Relaxed surfaces of PdLiBe4 (F-43m)

Miller indices refer to the conventional cell with roughly a = 6.0 Å. A slab's termination, or an adsorbate's site, needn't be the most stable one. Unless it was free, the lattice is the bulk crystal's, which may come from another functional.

A (111) slab (16 Be, 4 Li and 4 Pd atoms), relaxed in r2SCAN with the first 8 atoms held:
24
Lattice="4.3298 0 0 -2.1649 3.7497 0 0 0 27.094" pbc="T T F"
Be 2.165 1.25 11.122
Pd 0 2.5 11.559
Be 1.086 0.627 12.883
Be 3.244 0.627 12.883
Be 2.165 2.496 12.883
Li 0 2.5 14.211
Be 0 0 14.657
Pd 2.165 1.25 15.094
Li 2.165 1.25 7.022
Be 0 2.5 7.694
Pd 0 0 8.162
Be 2.165 0.013 9.362
Be 1.094 1.868 9.362
Be 3.236 1.868 9.362
Li 0 0 10.727
Be 0 1.243 16.405
Be -1.089 3.128 16.405
Be 1.089 3.128 16.405
Li 2.165 1.25 17.654
Be 0 2.5 18.134
Pd 0 0 18.719
Be 2.165 0.045 19.743
Be 1.121 1.853 19.743
Be 3.209 1.853 19.743

A (100) slab (20 Be, 5 Li and 5 Pd atoms), relaxed in r2SCAN with the first 12 atoms held:
30
Lattice="4.3298 0 0 0 4.3298 0 0 0 28.8254" pbc="T T F"
Pd 2.165 2.165 11.732
Be 0 1.086 12.5
Be 0 3.244 12.5
Li 2.165 0 13.263
Be 1.079 2.165 14.026
Be 3.251 2.165 14.026
Pd 0 0 14.794
Be 2.165 1.079 15.562
Be 2.165 3.251 15.562
Li 0 2.165 16.325
Be 1.086 0 17.088
Be 3.244 0 17.088
Li 2.165 0 7.034
Be 1.015 2.165 8.063
Be 3.315 2.165 8.063
Pd 0 0 8.699
Be 2.165 1.061 9.435
Be 2.165 3.269 9.435
Li 0 2.165 10.27
Be 1.084 0 10.964
Be 3.246 0 10.964
Pd 2.165 2.165 17.871
Be 0 1.086 18.617
Be 0 3.244 18.617
Li 2.165 0 19.297
Be 1.061 2.165 20.143
Be 3.269 2.165 20.143
Pd 0 0 20.843
Be 2.165 1.025 21.487
Be 2.165 3.304 21.487

A (311) slab (24 Be, 6 Li and 6 Pd atoms), relaxed in r2SCAN with the first 14 atoms held:
36
Lattice="4.3298 0 0 -2.1649 7.1802 0 0 0 24.6659" pbc="T T F"
Be 2.165 4.565 10.141
Pd 2.165 0.653 10.832
Be 1.086 2.938 11.061
Be 3.244 2.938 11.061
Be 2.165 6.53 11.067
Li 0 5.222 11.294
Be 0 1.301 11.987
Pd 2.165 4.569 12.679
Be 0 3.266 12.913
Be -1.086 6.855 12.907
Be 1.086 6.855 12.907
Li 2.165 1.958 13.14
Be 0 5.218 13.833
Pd 0 1.305 14.525
Pd -0.001 0.043 7.398
Be 1.03 2.223 7.529
Be 3.299 2.221 7.529
Li 2.165 4.544 7.49
Be -0.001 5.857 7.483
Be 2.164 0.637 8.287
Pd 0 3.919 8.896
Be 2.164 2.644 9.226
Be -1.091 6.192 9.247
Be 1.089 6.193 9.248
Li 0 1.308 9.564
Be 2.164 0.007 14.733
Be -1.067 3.557 14.747
Be 1.064 3.557 14.749
Li 2.164 5.884 14.901
Be 2.165 1.94 15.636
Pd -0.001 5.26 16.325
Be 1.072 0.288 16.536
Be 3.257 0.289 16.534
Be 2.164 3.996 16.485
Li 0 2.619 17.098
Be 2.163 5.863 17.314

A (211) slab (36 Be, 9 Li and 9 Pd atoms), relaxed in r2SCAN with the first 22 atoms held:
54
Lattice="4.3298 0 0 0 10.6059 0 0 0 25.5292" pbc="T T F"
Pd 2.165 0 10.89
Be 2.165 3.973 10.89
Li 2.165 7.954 10.89
Be 0 9.282 10.894
Be 1.086 2.211 11.513
Be 3.244 2.211 11.513
Be 0 0.437 12.14
Li 0 4.419 12.14
Be 2.165 5.746 12.144
Pd 0 7.071 12.14
Be 1.079 9.282 12.763
Be 3.251 9.282 12.763
Li 2.165 0.884 13.39
Be 0 2.211 13.394
Pd 2.165 3.535 13.39
Be 2.165 7.508 13.39
Be 1.086 5.746 14.012
Be 3.244 5.746 14.012
Pd 0 0 14.639
Be 0 3.973 14.639
Li 0 7.954 14.639
Be 2.165 9.282 14.644
Li 0 7.823 7.004
Be 2.165 9.336 7.232
Pd 0 10.579 7.382
Be 1.031 2.115 7.909
Be 3.299 2.115 7.909
Li 2.165 4.463 8.236
Be 2.165 0.442 8.422
Be 0 5.733 8.467
Pd 2.165 7.124 8.49
Be 1.07 9.27 9.032
Be 3.26 9.27 9.032
Be 2.165 2.257 9.647
Pd 0 3.555 9.554
Be 0 7.512 9.658
Li 0 0.872 9.751
Be 1.087 5.733 10.276
Be 3.243 5.733 10.276
Be 1.066 2.177 15.26
Be 3.264 2.177 15.26
Li 2.165 4.426 15.793
Be 2.165 0.43 15.861
Be 0 5.738 15.873
Pd 2.165 7.106 15.974
Be 1.066 9.247 16.447
Be 3.263 9.247 16.447
Be 0 7.513 17.012
Be 2.165 2.274 17.058
Pd 0 3.567 17.102
Li 0 0.825 17.433
Be 1.114 5.675 17.643
Be 3.216 5.675 17.643
Be 2.165 3.962 18.181
